Relaxed crystal structures

Sc4ZrN5 (Cmmm), relaxed in r2SCAN:
{"group": "Cmmm", "cell": {"a": 4.512, "b": 22.563, "c": 4.512}, "sites": [["Zr", "4i", 0, 0.1003, 0], ["Sc", "2b", 0.5, 0, 0], ["Sc", "2d", 0, 0, 0.5], ["Sc", "4j", 0, 0.3997, 0.5], ["Sc", "4j", 0, 0.201, 0.5], ["Sc", "4i", 0, 0.2991, 0], ["N", "2a", 0, 0, 0], ["N", "2c", 0.5, 0, 0.5], ["N", "4i", 0, 0.3998, 0], ["N", "4j", 0, 0.1003, 0.5], ["N", "4i", 0, 0.1997, 0], ["N", "4j", 0, 0.2999, 0.5]]}

Sc4ZrN5 (P63/mmc), relaxed in r2SCAN:
{"group": "P6_3/mmc", "cell": {"a": 3.178, "c": 26.308}, "sites": [["Zr", "2c", "1/3", "2/3", 0.25], ["Sc", "4f", "1/3", "2/3", 0.5493], ["Sc", "4e", 0, 0, 0.1478], ["N", "2a", 0, 0, 0], ["N", "4f", "1/3", "2/3", 0.0988], ["N", "4f", "1/3", "2/3", 0.6972]]}
